Relaxed surfaces of SrNiIn4 (Cmcm)

Miller indices refer to the conventional cell with roughly a = 4.5 Å, b = 17.0 Å, c = 7.2 Å. A slab's termination, or an adsorbate's site, needn't be the most stable one. Unless it was free, the lattice is the bulk crystal's, which may come from another functional.

A (010) slab (32 In, 8 Ni and 8 Sr atoms), relaxed in PBEsol:
48
Lattice="7.2413 0 0 0 8.8956 0 0 0 32.3935" pbc="T T F"
In 0.084 0 7.924
In 3.537 0 7.924
In 1.81 2.271 8.936
In 1.81 6.625 8.936
Sr 5.431 2.223 9.673
Sr 5.431 6.673 9.673
In 0.369 4.448 10.887
In 3.252 4.448 10.887
In 0.374 0 10.975
In 3.247 0 10.975
Ni 1.81 2.241 11.555
Ni 1.81 6.655 11.555
Ni 5.431 4.448 12.29
Ni 5.431 0 12.397
In 3.982 2.23 12.962
In 6.88 2.23 12.962
In 3.982 6.665 12.962
In 6.88 6.665 12.962
Sr 1.81 4.448 14.149
Sr 1.81 0 14.151
In 5.431 0 14.924
In 5.431 4.448 14.865
In 0 2.241 16.197
In 3.621 2.241 16.197
In 0 6.654 16.197
In 3.621 6.654 16.197
In 1.81 0 17.47
In 1.81 4.448 17.528
Sr 5.431 0 18.242
Sr 5.431 4.448 18.244
In 0.362 2.23 19.431
In 3.259 2.23 19.431
In 0.362 6.665 19.431
In 3.259 6.665 19.431
Ni 1.81 0 19.996
Ni 1.81 4.448 20.103
Ni 5.431 2.241 20.838
Ni 5.431 6.655 20.838
In 3.995 0 21.418
In 6.867 0 21.418
In 3.989 4.448 21.506
In 6.873 4.448 21.506
Sr 1.81 2.223 22.721
Sr 1.81 6.673 22.721
In 5.431 2.271 23.457
In 5.431 6.625 23.457
In 3.704 0 24.47
In 7.158 0 24.47

A (010) slab (16 In, 4 Ni and 4 Sr atoms), relaxed in PBEsol with the first 9 atoms held:
24
Lattice="4.4478 0 0 0 7.2413 0 0 0 31.105" pbc="T T F"
Sr 2.224 1.81 12.854
In 2.224 5.431 13.62
In 0 0 14.908
In 0 3.621 14.908
In 2.224 1.81 16.197
Sr 2.224 5.431 16.963
In 0 0.357 18.132
In 0 3.264 18.132
Ni 2.224 1.81 18.741
In 0 1.81 7.742
Sr 0 5.431 8.394
In 2.224 0.358 9.601
In 2.224 3.262 9.601
Ni 0 1.81 10.357
Ni 2.224 5.431 11.059
In 0 3.989 11.672
In 0 6.873 11.672
Ni 0 5.431 19.635
In 2.224 3.988 20.151
In 2.224 6.874 20.151
Sr 0 1.81 21.385
In 0 5.431 22.278
In 2.224 3.638 23.232
In 2.224 7.224 23.232

A (112) slab (32 In, 8 Ni and 8 Sr atoms), relaxed in PBEsol:
48
Lattice="8.7829 0 0 -2.2524 11.247 0 0 0 25.3084" pbc="T T F"
In 3.286 11.018 7.687
In 4.566 4.734 8.118
Sr 5.075 8.099 8.087
Ni 4.571 2.122 8.184
In 7.043 2.538 8.178
In 7.593 5.59 8.455
In -0.351 8.666 8.528
In 2.046 6.646 8.639
In -2.235 11.2 8.584
Sr 1.517 3.277 8.758
Ni 2.076 9.222 9.145
In 3.013 0.373 9.198
In 4.543 2.962 10.566
Ni 3.323 5.397 10.64
Sr 6.178 0.091 10.982
In 5.821 5.859 10.993
In 3.454 8.063 11.003
In 6.555 8.909 11.222
In 7.638 3.288 11.28
In 0.669 0.745 11.491
Sr 0.309 6.503 11.541
In 0.857 9.786 11.471
Ni 3.133 1.228 11.947
In 1.977 3.686 12.068
In 3.427 6.191 13.241
Ni 2.272 8.649 13.362
In 4.547 0.091 13.838
Sr 5.095 3.374 13.767
In 4.735 9.132 13.818
In 6.549 6.589 14.029
In 7.633 0.968 14.086
In 1.95 1.815 14.306
In -0.417 4.018 14.316
Sr -0.773 9.786 14.326
Ni 2.081 4.48 14.669
In 0.861 6.915 14.742
In 2.391 9.504 16.11
Ni 3.328 0.655 16.163
Sr 3.887 6.6 16.551
In 3.358 3.231 16.67
In 5.387 9.924 16.725
In 5.755 1.211 16.78
In 6.594 4.288 16.854
In 7.144 7.339 17.131
Ni 0.833 7.755 17.124
Sr 0.329 1.778 17.221
In 0.838 5.143 17.191
In -0.134 10.106 17.621

A (100) slab (40 In, 10 Ni and 10 Sr atoms), relaxed in PBEsol:
60
Lattice="7.2413 0 0 0 16.9935 0 0 0 24.2956" pbc="T T F"
In 0.339 3.183 7.585
In 3.282 3.183 7.585
Sr 1.81 6.364 7.578
In 5.431 7.077 7.612
In 1.81 9.916 7.612
Sr 5.431 10.63 7.578
In 3.96 13.81 7.585
In 6.902 13.81 7.585
In 0 0 7.759
In 3.621 0 7.759
Ni 5.431 4.566 7.891
Ni 1.81 12.427 7.891
In 0 8.497 9.788
In 3.621 8.497 9.788
In 1.81 1.331 9.885
Sr 5.431 2.088 9.917
In 3.957 5.295 9.928
In 6.905 5.295 9.928
In 0.337 11.699 9.928
In 3.284 11.699 9.928
Sr 1.81 14.905 9.917
In 5.431 15.662 9.885
Ni 1.81 3.865 9.977
Ni 5.431 13.128 9.977
In 0 0 12.148
In 3.621 0 12.148
In 0.352 3.228 12.148
In 3.269 3.228 12.148
Ni 5.431 4.667 12.148
Sr 1.81 6.474 12.148
In 5.431 7.215 12.148
In 1.81 9.779 12.148
Sr 5.431 10.519 12.148
Ni 1.81 12.327 12.148
In 3.972 13.765 12.148
In 6.89 13.765 12.148
Ni 1.81 3.865 14.318
Ni 5.431 13.128 14.318
In 1.81 1.331 14.41
Sr 5.431 2.088 14.379
In 3.957 5.295 14.368
In 6.905 5.295 14.368
In 0.337 11.699 14.368
In 3.284 11.699 14.368
Sr 1.81 14.905 14.379
In 5.431 15.662 14.41
In 0 8.497 14.508
In 3.621 8.497 14.508
Ni 5.431 4.566 16.405
Ni 1.81 12.427 16.405
In 0 0 16.536
In 3.621 0 16.536
In 0.339 3.183 16.711
In 3.282 3.183 16.711
Sr 1.81 6.364 16.717
In 5.431 7.077 16.683
In 1.81 9.916 16.683
Sr 5.431 10.63 16.717
In 3.96 13.81 16.711
In 6.902 13.81 16.711

A (150) slab (32 In, 8 Ni and 8 Sr atoms), relaxed in PBEsol:
48
Lattice="7.2413 0 0 0 13.9942 0 0 0 25.5126" pbc="T T F"
Ni 1.81 11.145 8.215
In 1.81 5.94 8.332
Sr 1.81 0.52 8.364
In 0.347 9.06 8.568
In 3.274 9.06 8.568
In 0.006 3.502 8.71
In 3.614 3.502 8.71
In 5.431 0.974 8.752
In 4.03 12.085 8.821
In 6.832 12.085 8.821
Sr 5.431 6.471 8.909
Ni 5.431 9.88 9.663
Ni 1.81 7.549 10.342
In 1.81 2.561 11.072
Sr 1.81 11.061 11.138
In 0.348 5.445 11.248
In 3.272 5.445 11.248
In 3.693 0.069 11.384
In 7.169 0.069 11.384
In 3.971 8.481 11.503
In 6.891 8.481 11.503
In 5.431 11.413 11.699
Sr 5.431 3.03 11.757
Ni 5.431 6.383 12.369
Ni 1.81 4.077 13.144
Sr 1.81 7.43 13.756
In 1.81 13.041 13.814
In 0.35 1.979 14.01
In 3.27 1.979 14.01
In 0.072 10.391 14.128
In 3.549 10.391 14.128
In 3.969 5.015 14.265
In 6.893 5.015 14.265
In 5.431 7.899 14.44
Sr 5.431 13.394 14.375
Ni 5.431 2.911 15.171
Ni 1.81 0.58 15.85
Sr 1.81 3.989 16.604
In 0.41 12.369 16.692
In 3.211 12.369 16.692
In 3.627 6.958 16.802
In 7.235 6.958 16.802
In 1.81 9.486 16.76
In 3.967 1.4 16.945
In 6.895 1.4 16.945
Sr 5.431 9.94 17.148
In 5.431 4.52 17.18
Ni 5.431 13.309 17.297

A (110) slab (24 In, 6 Ni and 6 Sr atoms), relaxed in PBEsol:
36
Lattice="7.2413 0 0 0 8.7829 0 0 0 27.6561" pbc="T T F"
In 1.81 1.821 7.909
Sr 5.431 2.659 7.926
Ni 1.81 4.284 8.591
In 3.955 5.702 8.588
In 6.907 5.702 8.588
In 3.746 8.68 9.315
In 7.116 8.68 9.315
In 0.335 3.139 10.418
In 3.285 3.139 10.418
Ni 5.431 4.483 10.759
Sr 1.81 6.245 11.113
In 5.431 6.954 11.294
In 1.81 0.712 11.805
Sr 5.431 1.392 12.196
Ni 1.81 3.142 12.7
In 3.974 4.568 13.041
In 6.888 4.568 13.041
In 0 7.657 13.828
In 3.621 7.657 13.828
In 0.354 1.962 14.615
In 3.267 1.962 14.615
Ni 5.431 3.389 14.956
Sr 1.81 5.138 15.46
In 5.431 5.818 15.851
In 1.81 8.36 16.362
Sr 5.431 0.286 16.543
Ni 1.81 2.048 16.897
In 3.956 3.392 17.238
In 6.906 3.392 17.238
In 0.125 6.633 18.342
In 3.495 6.633 18.342
In 0.334 0.829 19.068
In 3.287 0.829 19.068
Ni 5.431 2.246 19.065
Sr 1.81 3.871 19.73
In 5.431 4.71 19.747

A (130) slab (24 In, 6 Ni and 6 Sr atoms), relaxed in PBEsol:
36
Lattice="7.2413 0 0 0 10.8031 0 0 0 25.4113" pbc="T T F"
In 0.384 0.077 7.73
In 3.237 0.077 7.73
In 1.81 7.955 8.227
Ni 5.431 0.823 8.666
Sr 5.431 8.436 8.675
In 0.152 5.592 9.219
In 3.468 5.592 9.219
In 5.431 3.21 9.525
Sr 1.81 2.583 9.576
Ni 1.81 9.871 9.979
In 3.962 0.253 10.752
In 6.899 0.253 10.752
In 0.354 8.007 11.208
In 3.267 8.007 11.208
In 1.81 5.133 11.767
Ni 5.431 9.186 12.037
Sr 5.431 5.704 12.195
In 0 2.747 12.706
In 3.621 2.747 12.706
Sr 1.81 10.593 13.216
Ni 1.81 7.111 13.375
In 5.431 0.361 13.645
In 3.975 8.289 14.204
In 6.887 8.289 14.204
In 0.342 5.241 14.659
In 3.279 5.241 14.659
Ni 5.431 6.426 15.432
Sr 5.431 2.911 15.835
In 1.81 2.284 15.887
In 3.773 10.704 16.193
In 7.089 10.704 16.193
Ni 1.81 4.671 16.745
Sr 1.81 7.861 16.736
In 5.431 8.342 17.184
In 4.004 5.417 17.681
In 6.858 5.417 17.681
